Relaxed structures: P-6m2 TaN(10-10) on Fm-3m Pt(111)

5 cells of TaN(10-10) on 6 of Pt(111), with [0001] along [10-1]; the film is strained by −1.3% and −3.4% in the plane and +1.0% along its normal. The learned potential PET-MAD placed the film on the substrate, for up to three pairs of terminations. DFT then relaxed up to 6 Å on each side of the interface, with the rest of the substrate held and the rest of the film rigid, and the same atoms of each slab alone.

The interface (25 N, 36 Pt and 25 Ta atoms), relaxed in r2SCAN+rVV10:
86
Lattice="2.7828 0 0 0 14.4596 0 0 0 38.4" pbc="T T F"
Pt 1.393 0.808 7.019
Pt 0.002 3.218 7.019
Pt 1.393 5.628 7.019
Pt 0.002 8.038 7.019
Pt 1.393 10.447 7.019
Pt 0.002 12.857 7.019
Pt 0.001 1.607 9.31
Pt 1.392 4.017 9.31
Pt 0.001 6.427 9.31
Pt 1.392 8.837 9.31
Pt 0.001 11.247 9.31
Pt 1.392 13.657 9.31
Pt 0 0 11.562
Pt 1.391 2.41 11.562
Pt 0 4.82 11.562
Pt 1.391 7.23 11.562
Pt 0 9.64 11.562
Pt 1.391 12.05 11.562
Pt 1.393 0.817 13.75
Pt 2.766 3.272 13.8
Pt 0.021 12.8 13.768
Pt 1.385 5.65 13.874
Pt 0.003 8.02 13.862
Pt 1.414 10.402 13.86
Pt 1.463 13.649 15.934
Pt 0.016 1.635 15.961
Pt 1.335 3.99 16.146
Pt 0.059 11.252 16.144
Pt 2.767 6.395 16.19
Pt 1.336 8.823 16.162
Pt 0.188 0.072 18.182
Pt 1.536 2.325 18.389
Pt 1.54 12.295 18.401
Pt 2.472 4.839 18.474
Pt 1.394 7.328 18.451
Pt 2.466 9.813 18.468
N 1.844 1.558 20.381
N 1.919 4.434 20.443
N 1.918 10.127 20.445
N 1.842 13.004 20.387
N 1.86 7.28 20.459
Ta 0.452 0.053 20.988
Ta 0.485 2.957 21.074
Ta 0.495 5.842 21.116
Ta 0.494 8.714 21.115
Ta 0.484 11.602 21.078
N 1.865 0.05 22.746
N 1.871 2.943 22.798
N 1.883 5.835 22.826
N 1.881 8.723 22.825
N 1.87 11.616 22.798
Ta 0.478 1.49 23.64
Ta 0.478 13.07 23.64
Ta 0.485 4.384 23.669
Ta 0.488 7.28 23.681
Ta 0.485 10.175 23.67
N 1.874 1.496 25.37
N 1.874 4.388 25.37
N 1.874 7.28 25.37
N 1.874 10.172 25.37
N 1.874 13.063 25.37
Ta 0.483 0.05 26.23
Ta 0.483 2.942 26.23
Ta 0.483 5.833 26.23
Ta 0.483 8.725 26.23
Ta 0.483 11.617 26.23
N 1.872 0.048 27.926
N 1.872 2.94 27.926
N 1.872 5.832 27.926
N 1.872 8.724 27.926
N 1.872 11.616 27.926
Ta 0.484 1.495 28.787
Ta 0.484 4.387 28.787
Ta 0.484 7.279 28.787
Ta 0.484 10.171 28.787
Ta 0.484 13.063 28.787
N 1.873 1.497 30.48
N 1.873 4.389 30.48
N 1.873 7.281 30.48
N 1.873 10.173 30.48
N 1.873 13.065 30.48
Ta 0.484 0.051 31.353
Ta 0.484 2.943 31.353
Ta 0.484 5.835 31.353
Ta 0.484 8.727 31.353
Ta 0.484 11.619 31.353

The strained slab of P-6m2 TaN(10-10) alone (25 N and 25 Ta atoms), relaxed in r2SCAN+rVV10:
50
Lattice="2.7828 0 0 0 14.4596 0 0 0 24" pbc="T T F"
N 1.884 1.493 6.518
N 1.884 4.385 6.518
N 1.884 7.277 6.518
N 1.884 10.168 6.518
N 1.884 13.06 6.518
Ta 0.492 0.047 7.15
Ta 0.492 2.939 7.15
Ta 0.492 5.831 7.15
Ta 0.492 8.723 7.15
Ta 0.492 11.614 7.15
N 1.884 0.047 8.905
N 1.883 2.939 8.905
N 1.884 5.831 8.905
N 1.883 8.723 8.905
N 1.883 11.614 8.905
Ta 0.492 1.493 9.766
Ta 0.492 4.385 9.766
Ta 0.492 7.277 9.766
Ta 0.492 10.169 9.766
Ta 0.492 13.06 9.766
N 1.883 1.493 11.484
N 1.883 4.385 11.484
N 1.883 7.277 11.484
N 1.883 10.169 11.484
N 1.883 13.061 11.484
Ta 0.492 0.047 12.345
Ta 0.492 2.939 12.345
Ta 0.492 5.83 12.345
Ta 0.492 8.722 12.345
Ta 0.492 11.614 12.345
N 1.882 0.045 14.041
N 1.882 2.937 14.041
N 1.882 5.829 14.041
N 1.882 8.721 14.041
N 1.882 11.613 14.041
Ta 0.493 1.492 14.901
Ta 0.493 4.384 14.901
Ta 0.493 7.276 14.901
Ta 0.493 10.168 14.901
Ta 0.493 13.06 14.901
N 1.882 1.494 16.594
N 1.882 4.386 16.594
N 1.882 7.278 16.594
N 1.882 10.17 16.594
N 1.882 13.062 16.594
Ta 0.493 0.049 17.467
Ta 0.493 2.94 17.467
Ta 0.493 5.832 17.467
Ta 0.493 8.724 17.467
Ta 0.493 11.616 17.467
